Relaxed structures from a DFT study of gaseous TiCp2Cl2; name: dichlorobis(cyclopentadienyl)titanium

They can include metastable forms and fragments. An ion may have rearranged or come apart. Learned potentials proposed many of the starting structures.

The neutral form of TiCp2Cl2 (10 C, 2 Cl, 10 H and 1 Ti atoms, singlet), relaxed in ωB97X-D3(BJ):
23
pbc="F F F"
Ti 0.315 0.469 -0.126
C -0.126 -0.176 -2.384
C -0.849 1.003 -2.124
C -1.815 0.715 -1.12
C -1.671 -0.635 -0.752
C -0.595 -1.183 -1.508
H 0.703 -0.275 -3.079
H -0.666 1.978 -2.571
H -2.509 1.431 -0.683
H -2.269 -1.163 -0.012
H -0.221 -2.204 -1.456
C 1.745 0.306 1.76
C 0.481 0.683 2.248
C -0.439 -0.345 1.931
C 0.287 -1.4 1.309
C 1.627 -0.991 1.187
H 2.643 0.92 1.767
H 0.234 1.635 2.71
H -1.503 -0.339 2.163
H -0.124 -2.35 0.974
H 2.427 -1.544 0.698
Cl 2.368 0.732 -1.172
Cl -0.043 2.732 0.241

The cation of TiCp2Cl2 (10 C, 2 Cl, 10 H and 1 Ti atoms, charge +1, doublet), relaxed in ωB97X-D3(BJ):
23
pbc="F F F"
Ti 0.381 0.575 -0.153
C -0.094 -0.188 -2.363
C -0.881 0.989 -2.115
C -1.812 0.689 -1.083
C -1.626 -0.653 -0.714
C -0.531 -1.189 -1.496
H 0.701 -0.272 -3.102
H -0.775 1.945 -2.628
H -2.54 1.381 -0.662
H -2.242 -1.216 -0.014
H -0.162 -2.214 -1.464
C 1.753 0.266 1.754
C 0.468 0.704 2.227
C -0.466 -0.285 1.915
C 0.238 -1.372 1.273
C 1.591 -1.01 1.152
H 2.686 0.823 1.839
H 0.271 1.644 2.739
H -1.525 -0.269 2.173
H -0.194 -2.333 0.996
H 2.38 -1.599 0.686
Cl 2.358 0.84 -1.148
Cl 0.02 2.747 0.189

The anion of TiCp2Cl2 (10 C, 2 Cl, 10 H and 1 Ti atoms, charge -1, doublet), relaxed in ωB97X-D3(BJ):
23
pbc="F F F"
Ti 0.301 0.471 -0.14
C -0.913 0.934 -2.134
C -1.86 0.642 -1.113
C -1.7 -0.713 -0.755
C -0.651 -1.261 -1.546
C -0.187 -0.246 -2.411
H -0.72 1.917 -2.56
H -2.532 1.361 -0.647
H -2.257 -1.238 0.02
H -0.257 -2.276 -1.485
H 0.658 -0.325 -3.091
C 1.769 0.359 1.734
C 0.514 0.72 2.271
C -0.388 -0.341 2.038
C 0.329 -1.385 1.387
C 1.658 -0.952 1.192
H 2.642 1.004 1.663
H 0.258 1.693 2.686
H -1.448 -0.347 2.294
H -0.086 -2.338 1.06
H 2.445 -1.489 0.664
Cl 2.432 0.912 -1.294
Cl -0.008 2.897 0.169
